Relaxed crystal structures

ScAlTeO6 (P312), relaxed in r2SCAN:
{"group": "P312", "cell": {"a": 4.956, "c": 4.578}, "sites": [["Sc", "1a", 0, 0, 0], ["Al", "1d", "1/3", "2/3", 0.5], ["Te", "1f", "2/3", "1/3", 0.5], ["O", "6l", 0.3524, -0.0025, 0.2724]]}

ScAlTeO6 (P312), relaxed in LDA:
{"group": "P312", "cell": {"a": 4.923, "c": 4.507}, "sites": [["Sc", "1a", 0, 0, 0], ["Al", "1d", "1/3", "2/3", 0.5], ["Te", "1f", "2/3", "1/3", 0.5], ["O", "6l", 0.3502, -0.0043, 0.2695]]}

ScGeSbO6 (P312), relaxed in r2SCAN:
{"group": "P312", "cell": {"a": 5.018, "c": 4.577}, "sites": [["Sc", "1a", 0, 0, 0], ["Ge", "1d", "1/3", "2/3", 0.5], ["Sb", "1f", "2/3", "1/3", 0.5], ["O", "6l", 0.3455, -0.012, 0.2697]]}

ScGeAsO6 (P312), relaxed in r2SCAN:
{"group": "P312", "cell": {"a": 4.829, "c": 4.577}, "sites": [["Sc", "1a", 0, 0, 0], ["Ge", "1d", "1/3", "2/3", 0.5], ["As", "1f", "2/3", "1/3", 0.5], ["O", "6l", 0.363, 0.0081, 0.2768]]}

ScGaTeO6 (P312), relaxed in r2SCAN:
{"group": "P312", "cell": {"a": 5.036, "c": 4.581}, "sites": [["Sc", "1a", 0, 0, 0], ["Ga", "1d", "1/3", "2/3", 0.5], ["Te", "1f", "2/3", "1/3", 0.5], ["O", "6l", 0.3539, 0.0079, 0.2688]]}

ScGeSbO6 (P-31c), relaxed in r2SCAN:
{"group": "P-31c", "cell": {"a": 5.019, "c": 9.141}, "sites": [["Sc", "2b", 0, 0, 0], ["Ge", "2c", "1/3", "2/3", 0.25], ["Sb", "2d", "2/3", "1/3", 0.25], ["O", "12i", 0.3453, -0.0126, 0.1348]]}

ScGeSbO6 (P321), relaxed in r2SCAN:
{"group": "P321", "cell": {"a": 8.593, "c": 4.604}, "sites": [["Sc", "3e", 0.364, 0, 0], ["Ge", "3f", 0.6958, 0, 0.5], ["Sb", "1a", 0, 0, 0], ["Sb", "2d", "1/3", "2/3", 0.4956], ["O", "6g", 0.1093, 0.2202, 0.2415], ["O", "6g", 0.1111, 0.5833, 0.2702], ["O", "6g", 0.2248, 0.4391, 0.7202]]}

ScGeSbO6 (P321), relaxed in r2SCAN:
{"group": "P321", "cell": {"a": 8.536, "c": 4.665}, "sites": [["Sc", "3e", 0.3675, 0, 0], ["Sb", "3f", 0.6972, 0, 0.5], ["Ge", "1a", 0, 0, 0], ["Ge", "2d", "1/3", "2/3", 0.4929], ["O", "6g", 0.099, 0.2108, 0.2271], ["O", "6g", 0.1219, 0.5857, 0.2728], ["O", "6g", 0.2246, 0.4516, 0.7175]]}
